Relaxed structures from a DFT study of Y on Al's site at the I1 stacking fault on (0001) in AlN (P63mc)

They can include metastable forms and reference structures, such as a clean host or a free molecule. Learned potentials proposed many of the starting structures, and made any amorphous part.

A guest at one site (Al131N132Y), relaxed in r2SCAN:
264
Lattice="9.3213 -5.3817 0 0 10.7633 0 -1.5536 0.8969 27.4203" pbc="T T T"
N 4.66 -2.69 1.877
N 7.769 -2.691 1.879
N 0.002 0.001 1.879
N 3.107 0.001 1.878
N 6.213 0.001 1.877
N 1.554 2.69 1.879
N 4.66 2.69 1.879
N 7.77 2.692 1.876
N 0 5.381 1.877
N 3.108 5.38 1.876
N 6.216 5.383 1.877
N 1.554 8.074 1.879
Al 7.77 -4.485 2.469
Al 3.108 -1.792 2.469
Al 6.215 -1.793 2.463
Al 1.554 0.897 2.472
Al 4.659 0.896 2.469
Al 7.768 0.897 2.464
Al 0.002 3.587 2.469
Al 3.106 3.587 2.469
Al 6.215 3.588 2.463
Al 1.554 6.279 2.463
Al 4.661 6.279 2.464
Al 0.001 8.972 2.469
N 7.771 -4.486 4.367
N 3.108 -1.79 4.367
N 6.215 -1.794 4.357
N 1.554 0.897 4.37
N 4.658 0.895 4.367
N 7.768 0.897 4.358
N 0.004 3.587 4.367
N 3.105 3.587 4.367
N 6.214 3.588 4.357
N 1.554 6.28 4.357
N 4.661 6.279 4.358
N 0 8.973 4.367
Al 4.664 -2.691 4.949
Al 7.767 -2.69 4.949
Al 6.216 -0.002 4.949
Al 4.663 2.692 4.949
Al 7.766 2.691 4.949
Al 0.001 5.384 4.949
Al 3.107 5.384 4.949
Al 6.213 5.38 4.949
Al 1.554 8.071 4.949
Al 0.004 0.002 4.965
Al 3.105 0.002 4.965
Al 1.554 2.688 4.965
N 4.665 -2.692 6.842
N 7.764 -2.688 6.841
N 6.218 -0.003 6.842
N 4.665 2.694 6.841
N 7.764 2.69 6.842
N 0.002 5.386 6.842
N 3.107 5.386 6.842
N 6.211 5.379 6.842
N 1.554 8.068 6.841
N 0.005 0.003 6.871
N 3.103 0.003 6.871
N 1.554 2.686 6.871
Al 7.757 -4.479 7.431
Al 6.213 -1.793 7.441
Al 4.673 0.903 7.431
Al 7.768 0.897 7.436
Al -0.01 3.596 7.431
Al 3.118 3.596 7.431
Al 6.216 3.589 7.441
Al 1.554 6.278 7.441
Al 4.661 6.279 7.436
Al -0.001 8.957 7.431
Al 3.109 8.957 7.431
Al 1.554 0.897 7.485
N 6.213 -1.793 9.341
N 4.687 0.907 9.318
N 7.768 0.897 9.329
N -0.021 3.606 9.318
N 3.129 3.606 9.318
N 6.216 3.589 9.341
N 1.554 6.277 9.341
N 4.661 6.279 9.329
N 7.742 6.288 9.318
N -0.004 8.943 9.318
N 3.112 8.943 9.318
N 1.554 0.897 9.433
Al 7.768 -2.69 9.928
Al 3.171 -0.036 9.898
Al 6.228 -0.002 9.935
Al 4.662 2.691 9.928
Al 7.76 2.681 9.935
Al 1.554 2.765 9.898
Al -0.004 5.394 9.935
Al 3.112 5.394 9.935
Al 6.202 5.38 9.935
Al 1.554 8.072 9.928
Al 4.669 8.063 9.935
Al -0.063 10.727 9.898
N 7.785 -2.7 11.836
N 3.341 -0.134 11.753
N 6.266 -0.016 11.836
N 4.645 2.682 11.836
N 7.728 2.655 11.836
N 1.554 2.96 11.753
N -0.011 5.435 11.836
N 3.119 5.435 11.836
N 6.163 5.365 11.836
N 4.702 8.037 11.836
N 1.554 8.092 11.836
N -0.233 10.629 11.753
Al 6.228 -1.801 12.431
Y 1.554 0.897 12.387
Al 4.734 0.88 12.428
Al 7.768 0.897 12.447
Al 6.202 3.581 12.431
Al -0.021 3.659 12.428
Al 3.129 3.659 12.428
Al 1.554 6.294 12.431
Al 4.661 6.279 12.447
Al 7.696 6.262 12.428
Al -0.051 8.916 12.428
Al 3.159 8.916 12.428
N 7.766 -4.481 14.349
N 6.213 -1.793 14.349
N 4.663 0.901 14.349
N -0.004 3.588 14.349
N 3.112 3.588 14.349
N 6.216 3.589 14.349
N 1.554 6.277 14.349
N 0.003 8.966 14.349
N 3.105 8.966 14.349
N 7.768 0.897 14.359
N 4.661 6.279 14.359
N 1.554 0.897 14.601
Al 6.211 -3.585 14.962
Al 4.659 -0.895 14.958
Al 7.764 -0.895 14.962
Al -0.023 1.808 15.018
Al 3.131 1.808 15.018
Al 6.218 1.797 14.962
Al 1.554 4.483 14.958
Al 4.665 4.486 14.962
Al 7.77 4.486 14.958
Al 0.001 7.172 14.962
Al 3.107 7.172 14.962
Al 1.554 9.84 15.018
N 6.211 -3.586 16.86
N 4.659 -0.896 16.859
N 7.766 -0.894 16.86
N -0.025 1.809 16.902
N 3.133 1.809 16.902
N 6.218 1.796 16.86
N 1.554 4.483 16.859
N 4.664 4.487 16.86
N 7.77 4.486 16.859
N 0 7.172 16.86
N 3.108 7.172 16.86
N 1.554 9.837 16.902
Al 1.554 0.897 17.426
Al 6.214 -1.793 17.453
Al 4.672 0.896 17.468
Al 7.768 0.897 17.452
Al -0.004 3.598 17.468
Al 3.112 3.598 17.468
Al 6.215 3.589 17.453
Al 1.554 6.278 17.453
Al 4.661 6.279 17.452
Al 7.757 6.278 17.468
Al -0.006 8.961 17.468
Al 3.114 8.961 17.468
N 1.554 0.897 19.34
N 3.114 -1.797 19.361
N 6.216 -1.794 19.351
N 4.667 0.894 19.361
N 7.768 0.897 19.351
N 0.001 3.595 19.361
N 3.108 3.595 19.361
N 6.214 3.587 19.351
N 1.554 6.28 19.351
N 4.661 6.279 19.351
N 7.762 6.275 19.361
N -0.006 8.966 19.361
Al 6.213 -3.587 19.946
Al 1.554 -0.894 19.935
Al 4.664 -0.898 19.949
Al 7.767 -0.895 19.946
Al 0.002 1.793 19.935
Al 3.106 1.793 19.935
Al 6.217 1.795 19.946
Al 1.554 4.489 19.949
Al 4.663 4.487 19.946
Al 7.765 4.483 19.949
Al 0 7.174 19.946
Al 3.108 7.174 19.946
N 6.213 -3.586 21.842
N 1.554 -0.896 21.835
N 4.662 -0.897 21.843
N 7.767 -0.896 21.842
N 0.001 1.794 21.835
N 3.108 1.794 21.835
N 6.216 1.795 21.842
N 1.554 4.486 21.843
N 4.663 4.486 21.842
N 7.767 4.484 21.843
N 0.001 7.174 21.842
N 3.107 7.174 21.842
Al 7.769 -4.483 22.428
Al 3.107 -1.793 22.428
Al 6.215 -1.793 22.433
Al 1.554 0.897 22.426
Al 4.66 0.898 22.428
Al 7.768 0.897 22.433
Al 0 3.587 22.428
Al 3.108 3.587 22.428
Al 6.215 3.588 22.433
Al 1.554 6.279 22.433
Al 4.661 6.279 22.433
Al 0.002 8.97 22.428
N 7.769 -4.484 24.325
N 3.107 -1.793 24.325
N 6.215 -1.794 24.328
N 1.554 0.897 24.323
N 4.661 0.898 24.325
N 7.768 0.897 24.328
N 0 3.588 24.325
N 3.108 3.588 24.325
N 6.215 3.588 24.328
N 1.554 6.279 24.328
N 4.661 6.279 24.328
N 0.001 8.97 24.325
Al 6.216 -3.588 24.916
Al 1.554 -0.896 24.915
Al 4.661 -0.896 24.915
Al 7.769 -0.897 24.916
Al 0.001 1.794 24.915
Al 3.107 1.794 24.915
Al 6.214 1.794 24.916
Al 1.554 4.484 24.915
Al 4.661 4.485 24.917
Al 7.769 4.486 24.915
Al 0.001 7.177 24.917
Al 3.108 7.176 24.916
N 6.216 -3.588 26.812
N 1.554 -0.896 26.811
N 4.661 -0.897 26.812
N 7.769 -0.897 26.812
N 0.001 1.794 26.811
N 3.107 1.794 26.811
N 6.215 1.794 26.813
N 1.554 4.484 26.812
N 4.661 4.485 26.813
N 7.769 4.486 26.812
N 0 7.177 26.813
N 3.108 7.176 26.813
Al 3.107 -1.793 27.401
Al 6.215 -1.794 27.402
Al -1.552 0.898 27.402
Al 1.554 0.898 27.402
Al 4.66 0.898 27.401
Al 0.001 3.587 27.402
Al 3.107 3.588 27.402
Al 6.216 3.589 27.401
Al -1.553 6.278 27.401
Al 1.554 6.278 27.401
Al 4.662 6.279 27.401
Al 0.001 8.971 27.402

A guest at one site (Al131N132Y), relaxed in r2SCAN:
264
Lattice="9.3213 -5.3817 0 0 10.7633 0 -1.5536 0.8969 27.4203" pbc="T T T"
N 4.661 -2.691 1.883
N 7.769 -2.692 1.882
N 0.001 0 1.881
N 3.107 0 1.881
N 6.215 0 1.883
N 1.554 2.69 1.881
N 4.661 2.69 1.882
N 7.769 2.691 1.883
N 0.001 5.381 1.883
N 3.108 5.381 1.883
N 6.215 5.382 1.883
N 1.554 8.072 1.882
Al 7.769 -4.485 2.473
Al 3.108 -1.794 2.471
Al 6.216 -1.795 2.471
Al 1.554 0.897 2.472
Al 4.661 0.896 2.471
Al 7.769 0.896 2.472
Al 0.001 3.587 2.473
Al 3.107 3.587 2.471
Al 6.215 3.588 2.471
Al 1.554 6.278 2.471
Al 4.661 6.278 2.472
Al 0.001 8.97 2.471
N 7.769 -4.485 4.369
N 3.108 -1.794 4.367
N 6.216 -1.795 4.366
N 1.554 0.897 4.369
N 4.661 0.896 4.367
N 7.769 0.897 4.367
N 0.001 3.587 4.369
N 3.106 3.586 4.366
N 6.214 3.588 4.367
N 1.554 6.278 4.367
N 4.661 6.278 4.367
N 0.001 8.971 4.366
Al 4.662 -2.691 4.955
Al 7.769 -2.691 4.959
Al 0.001 0 4.959
Al 3.108 0 4.958
Al 6.215 -0.001 4.955
Al 1.554 2.69 4.959
Al 4.66 2.69 4.955
Al 7.769 2.691 4.955
Al 0.001 5.381 4.958
Al 3.107 5.38 4.955
Al 6.215 5.381 4.958
Al 1.554 8.073 4.955
N 4.663 -2.691 6.85
N 6.216 -0.002 6.85
N 4.659 2.69 6.85
N 7.769 2.692 6.85
N 3.107 5.38 6.85
N 1.553 8.074 6.85
N 7.769 -2.692 6.857
N 0.001 0 6.857
N 3.108 -0.001 6.856
N 1.553 2.69 6.857
N 0.001 5.382 6.856
N 6.214 5.381 6.856
Al 7.768 -4.486 7.446
Al 6.215 -1.794 7.444
Al 1.555 0.896 7.446
Al 4.665 0.897 7.439
Al 7.766 0.9 7.439
Al 0.001 3.588 7.446
Al 3.108 3.587 7.445
Al 6.213 3.584 7.439
Al 1.557 6.281 7.439
Al 4.657 6.279 7.439
Al 0.001 8.969 7.445
Al 3.109 8.965 7.439
N 6.217 -1.795 9.342
N 1.558 0.894 9.346
N 4.671 0.896 9.332
N 7.764 0.905 9.332
N 0.001 3.592 9.346
N 3.106 3.586 9.342
N 6.21 3.579 9.332
N 1.559 6.287 9.332
N 4.652 6.278 9.332
N 7.764 6.276 9.346
N 0.001 8.971 9.342
N 3.113 8.961 9.332
Al 7.769 -2.691 9.934
Al 0.001 0 9.934
Al 3.125 -0.01 9.91
Al 6.221 -0.001 9.933
Al 1.554 2.69 9.934
Al 4.658 2.685 9.934
Al 7.766 2.696 9.934
Al 0.001 5.401 9.91
Al 3.102 5.381 9.933
Al 6.198 5.371 9.91
Al 1.557 8.077 9.934
Al 4.665 8.067 9.933
N 7.777 -2.696 11.836
N 0.001 0.01 11.836
N 3.15 -0.025 11.791
N 6.233 -0.006 11.834
N 1.545 2.685 11.837
N 4.648 2.677 11.834
N 7.764 2.709 11.834
N 0.001 5.431 11.791
N 3.089 5.376 11.834
N 6.172 5.357 11.791
N 1.559 8.09 11.834
N 4.675 8.059 11.834
Al 3.128 -1.801 12.425
Al 6.226 -1.801 12.434
Al 1.608 0.865 12.374
Al 4.677 0.882 12.425
Al 7.773 0.917 12.425
Al 0.001 3.649 12.374
Al 3.097 3.581 12.434
Al 6.195 3.581 12.425
Al 7.715 6.247 12.374
Al 1.55 6.299 12.425
Al 4.645 6.264 12.425
Al 0.001 8.982 12.434
N 1.774 0.769 14.246
N 0.001 3.841 14.246
N 7.548 6.151 14.246
N 4.712 0.874 14.339
N 7.763 0.952 14.339
N 6.17 3.555 14.339
N 1.56 6.333 14.339
N 4.611 6.255 14.339
N 3.153 8.937 14.339
N 6.235 -1.806 14.353
N 3.087 3.576 14.353
N 0.001 8.993 14.353
Al 7.759 -0.825 14.939
Y 0.001 1.793 14.925
Al 3.175 1.766 14.939
Al 7.711 4.44 14.939
Al 1.564 4.557 14.939
Al 6.147 7.147 14.939
Al 1.612 9.821 14.939
Al 4.68 -0.908 14.952
Al 6.215 1.793 14.955
Al 4.643 4.473 14.952
Al 0.001 7.197 14.952
Al 3.108 7.175 14.955
N 1.561 -0.893 16.851
N 4.667 -0.901 16.855
N 7.775 -0.894 16.851
N 3.107 1.786 16.851
N 6.215 1.793 16.857
N 1.547 4.488 16.851
N 4.656 4.481 16.855
N 7.762 4.489 16.851
N 0.001 7.181 16.855
N 3.108 7.175 16.857
N 6.215 7.167 16.851
N 0.001 1.793 17.112
Al 6.222 -1.798 17.444
Al 3.101 3.583 17.444
Al 0.001 8.977 17.444
Al 3.113 -1.796 17.451
Al 1.581 0.881 17.519
Al 4.666 0.893 17.451
Al 7.769 0.902 17.451
Al 0.001 3.619 17.519
Al 6.209 3.585 17.451
Al 1.553 6.284 17.451
Al 4.657 6.274 17.451
Al 7.741 6.263 17.519
N 3.11 -1.797 19.35
N 6.218 -1.796 19.349
N 4.665 0.895 19.35
N 7.768 0.9 19.35
N 3.104 3.585 19.349
N 6.212 3.585 19.35
N 1.555 6.282 19.35
N 4.658 6.277 19.35
N 0.001 8.973 19.349
N 1.58 0.882 19.4
N 0.001 3.617 19.4
N 7.743 6.264 19.4
Al 4.663 -0.898 19.942
Al 0.001 1.793 19.924
Al 6.215 1.793 19.943
Al 4.66 4.483 19.942
Al 0.001 7.177 19.942
Al 3.108 7.175 19.943
Al 7.761 -0.888 19.961
Al 3.12 1.795 19.961
Al 1.562 4.494 19.961
Al 7.764 4.473 19.961
Al 6.203 7.177 19.961
Al 1.559 9.854 19.961
N 4.66 -0.897 21.84
N 0.001 1.793 21.835
N 6.215 1.793 21.841
N 4.662 4.485 21.84
N 0.001 7.174 21.84
N 3.108 7.175 21.841
N 6.208 -3.585 21.853
N 7.762 -0.894 21.853
N 3.114 1.797 21.853
N 1.561 4.488 21.853
N 7.768 4.477 21.853
N 1.554 9.858 21.853
Al 7.77 -4.484 22.427
Al 3.11 -1.796 22.437
Al 6.211 -1.792 22.441
Al 1.553 0.897 22.427
Al 4.664 0.896 22.437
Al 7.768 0.899 22.437
Al 0.001 3.586 22.427
Al 3.111 3.589 22.441
Al 6.213 3.586 22.437
Al 1.555 6.281 22.437
Al 4.659 6.277 22.437
Al 0.001 8.965 22.441
N 7.768 -4.485 24.327
N 3.11 -1.795 24.333
N 6.214 -1.794 24.335
N 1.554 0.896 24.327
N 4.663 0.895 24.333
N 7.769 0.899 24.333
N 0.001 3.587 24.327
N 3.109 3.588 24.335
N 6.213 3.587 24.333
N 1.554 6.28 24.333
N 4.66 6.277 24.333
N 0.001 8.968 24.335
Al 6.215 -3.589 24.919
Al 1.555 -0.897 24.919
Al 4.661 -0.897 24.925
Al 7.769 -0.897 24.919
Al 0.001 1.793 24.917
Al 3.107 1.793 24.919
Al 6.215 1.793 24.924
Al 1.553 4.484 24.919
Al 4.661 4.484 24.925
Al 7.768 4.485 24.919
Al 0.001 7.175 24.925
Al 3.108 7.175 24.924
N 6.215 -3.589 26.816
N 1.554 -0.897 26.816
N 4.661 -0.897 26.819
N 7.769 -0.897 26.816
N 0.001 1.793 26.814
N 3.108 1.793 26.816
N 6.215 1.793 26.819
N 1.554 4.484 26.816
N 4.661 4.484 26.819
N 7.768 4.485 26.816
N 0.001 7.175 26.819
N 3.108 7.175 26.819
Al 3.107 -1.794 27.407
Al 6.216 -1.795 27.406
Al -1.553 0.897 27.406
Al 1.554 0.897 27.405
Al 4.661 0.897 27.407
Al 0 3.587 27.406
Al 3.107 3.587 27.406
Al 6.215 3.588 27.407
Al -1.553 6.277 27.407
Al 1.554 6.278 27.407
Al 4.662 6.279 27.407
Al 0.001 8.97 27.406

A guest at one site (Al131N132Y), relaxed in r2SCAN:
264
Lattice="9.3213 -5.3817 0 0 10.7633 0 -1.5536 0.8969 27.4203" pbc="T T T"
N 4.661 -2.691 1.868
N 7.77 -2.689 1.877
N 0.003 0.001 1.877
N 3.104 0.001 1.877
N 6.214 0 1.866
N 1.554 2.691 1.88
N 4.658 2.693 1.877
N 7.768 2.691 1.868
N 0 5.378 1.877
N 3.108 5.378 1.877
N 6.215 5.382 1.866
N 1.554 8.072 1.866
Al 6.212 -1.792 2.458
Al 1.554 0.9 2.475
Al 4.662 0.896 2.458
Al 7.765 0.897 2.458
Al 0.003 3.586 2.475
Al 3.104 3.586 2.475
Al 6.216 3.59 2.458
Al 1.554 6.281 2.458
Al 4.663 6.279 2.458
Al 7.766 6.277 2.458
Al 0.001 8.967 2.458
Al 3.106 8.967 2.458
N 4.665 0.894 4.35
N 1.554 6.284 4.35
N 7.763 6.276 4.35
N 6.211 -1.79 4.352
N 1.554 0.902 4.381
N 7.763 0.898 4.352
N 0.004 3.585 4.381
N 3.103 3.585 4.381
N 6.218 3.591 4.352
N 4.666 6.28 4.352
N 0.001 8.964 4.352
N 3.106 8.964 4.352
Al 4.661 -2.691 4.946
Al 7.755 -2.697 4.939
Al 3.118 -0.008 4.939
Al 4.673 2.685 4.939
Al 7.768 2.691 4.946
Al -0.001 5.395 4.939
Al 3.108 5.395 4.939
Al -0.011 10.755 4.939
Al 6.215 -0.001 4.952
Al 1.554 2.691 4.993
Al 6.213 5.381 4.952
Al 1.554 8.073 4.952
N 4.661 -2.691 6.839
N 7.74 -2.701 6.826
N 3.13 -0.019 6.826
N 4.688 2.681 6.826
N 7.768 2.691 6.839
N -0.005 5.41 6.826
N 3.112 5.41 6.826
N -0.023 10.744 6.826
N 6.215 -0.001 6.852
N 1.554 2.691 6.941
N 6.213 5.381 6.852
N 1.554 8.073 6.852
Al 7.769 -4.484 7.441
Al 6.201 -1.792 7.445
Al 1.554 0.821 7.402
Al 4.66 0.897 7.441
Al 7.759 0.907 7.445
Al -0.066 3.626 7.402
Al 3.173 3.626 7.402
Al 6.228 3.59 7.445
Al 1.554 6.278 7.441
Al 4.669 6.289 7.445
Al -0.005 8.957 7.445
Al 3.112 8.957 7.445
N 6.161 -1.776 9.346
N 1.554 0.622 9.254
N 7.725 0.934 9.346
N 6.268 3.606 9.346
N -0.238 3.725 9.254
N 3.346 3.725 9.254
N 4.703 6.316 9.346
N -0.011 8.914 9.346
N 3.118 8.914 9.346
N 7.789 -4.472 9.35
N 4.639 0.909 9.35
N 1.554 6.254 9.35
Al 7.696 -2.666 9.939
Al 3.121 -0.074 9.939
Al 6.198 0.009 9.94
Y 1.554 2.691 9.865
Al 4.732 2.715 9.939
Al -0.057 5.431 9.939
Al 3.164 5.431 9.939
Al 6.23 5.391 9.94
Al 1.554 8.054 9.94
Al -0.014 10.689 9.939
Al 4.661 -2.691 9.957
Al 7.768 2.691 9.957
N 7.766 -2.684 11.848
N 3.102 -0.005 11.848
N 6.208 0.003 11.845
N 4.662 2.698 11.848
N -0.007 5.379 11.848
N 3.114 5.379 11.848
N 6.22 5.385 11.845
N 1.554 8.065 11.845
N 0.005 10.758 11.848
N 4.661 -2.691 11.858
N 7.768 2.691 11.858
N 1.554 2.691 12.062
Al 7.774 -4.481 12.438
Al 6.21 -1.788 12.448
Al 4.655 0.9 12.438
Al 7.76 0.897 12.448
Al 6.218 3.594 12.448
Al 1.554 6.272 12.438
Al 4.668 6.279 12.448
Al 0.003 8.963 12.448
Al 3.104 8.963 12.448
Al 1.554 0.876 12.505
Al -0.018 3.598 12.505
Al 3.125 3.598 12.505
N 7.773 -4.482 14.354
N 6.211 -1.789 14.359
N 1.554 0.876 14.404
N 4.656 0.9 14.354
N 7.762 0.897 14.359
N -0.018 3.598 14.404
N 3.125 3.598 14.403
N 6.218 3.592 14.359
N 1.554 6.273 14.354
N 4.667 6.279 14.359
N 0.002 8.964 14.359
N 3.105 8.964 14.359
Al 6.218 -3.584 14.961
Al 4.656 -0.896 14.961
Al 7.754 -0.889 14.981
Al 0 1.793 14.978
Al 3.108 1.794 14.978
Al 6.21 1.798 14.961
Al 1.554 4.485 14.978
Al 4.674 4.493 14.982
Al 7.773 4.486 14.961
Al -0.001 7.17 14.961
Al 3.109 7.17 14.961
Al 1.554 9.851 14.982
N 6.216 -3.586 16.859
N 4.658 -0.897 16.859
N 7.761 -0.893 16.873
N -0.001 1.793 16.871
N 3.109 1.793 16.871
N 6.213 1.796 16.859
N 1.554 4.486 16.871
N 4.668 4.489 16.873
N 7.77 4.485 16.859
N -0.001 7.173 16.859
N 3.108 7.173 16.859
N 1.554 9.858 16.873
Al 6.211 -1.794 17.455
Al 1.554 0.894 17.454
Al 4.662 0.896 17.455
Al 7.766 0.9 17.455
Al -0.003 3.589 17.454
Al 3.11 3.589 17.454
Al 6.218 3.588 17.456
Al 1.554 6.28 17.455
Al 4.663 6.282 17.455
Al 7.767 6.278 17.455
Al -0.001 8.966 17.455
Al 3.109 8.966 17.455
N 3.109 -1.795 19.351
N 6.213 -1.795 19.351
N 1.554 0.896 19.351
N 4.662 0.896 19.351
N 7.768 0.899 19.351
N -0.001 3.588 19.35
N 3.108 3.588 19.351
N 6.216 3.587 19.351
N 1.554 6.28 19.351
N 4.661 6.28 19.351
N 7.766 6.278 19.351
N -0.001 8.968 19.351
Al 6.214 -3.588 19.942
Al 1.554 -0.898 19.939
Al 4.661 -0.897 19.942
Al 7.767 -0.897 19.939
Al 0 1.794 19.939
Al 3.107 1.794 19.939
Al 6.214 1.794 19.942
Al 1.554 4.485 19.939
Al 4.661 4.485 19.939
Al 7.768 4.484 19.942
Al 0 7.175 19.942
Al 3.107 7.175 19.942
N 6.214 -3.588 21.837
N 1.554 -0.898 21.836
N 4.661 -0.897 21.838
N 7.767 -0.897 21.835
N 0 1.794 21.835
N 3.107 1.794 21.835
N 6.214 1.794 21.838
N 1.554 4.485 21.835
N 4.661 4.485 21.836
N 7.768 4.485 21.838
N 0 7.175 21.837
N 3.107 7.175 21.838
Al 7.768 -4.484 22.426
Al 3.107 -1.794 22.426
Al 6.215 -1.794 22.426
Al 1.553 0.897 22.425
Al 4.66 0.897 22.427
Al 7.768 0.896 22.426
Al 0 3.588 22.425
Al 3.107 3.588 22.425
Al 6.214 3.588 22.426
Al 1.553 6.278 22.426
Al 4.661 6.278 22.427
Al 0 8.969 22.427
N 7.768 -4.484 24.322
N 3.107 -1.794 24.322
N 6.215 -1.794 24.322
N 1.553 0.897 24.321
N 4.66 0.897 24.323
N 7.768 0.896 24.322
N 0 3.588 24.321
N 3.107 3.588 24.321
N 6.214 3.588 24.322
N 1.553 6.278 24.322
N 4.661 6.279 24.323
N 0 8.969 24.323
Al 6.215 -3.587 24.912
Al 1.554 -0.896 24.911
Al 4.661 -0.897 24.911
Al 7.769 -0.897 24.913
Al 0 1.795 24.912
Al 3.106 1.794 24.912
Al 6.215 1.793 24.911
Al 1.553 4.484 24.912
Al 4.66 4.484 24.911
Al 7.768 4.485 24.911
Al 0 7.175 24.912
Al 3.106 7.175 24.911
N 6.216 -3.587 26.809
N 1.554 -0.895 26.807
N 4.662 -0.898 26.807
N 7.769 -0.898 26.809
N 0 1.795 26.808
N 3.106 1.795 26.808
N 6.216 1.793 26.807
N 1.552 4.484 26.808
N 4.659 4.484 26.807
N 7.768 4.486 26.807
N 0 7.174 26.809
N 3.106 7.175 26.807
Al 3.107 -1.794 27.394
Al 6.216 -1.793 27.4
Al -1.552 0.898 27.399
Al 1.552 0.898 27.399
Al 4.661 0.897 27.393
Al 7.768 0.895 27.4
Al 0 3.588 27.402
Al 3.106 3.589 27.399
Al 6.214 3.588 27.394
Al 1.554 6.277 27.399
Al 4.661 6.278 27.394
Al 0 8.969 27.394
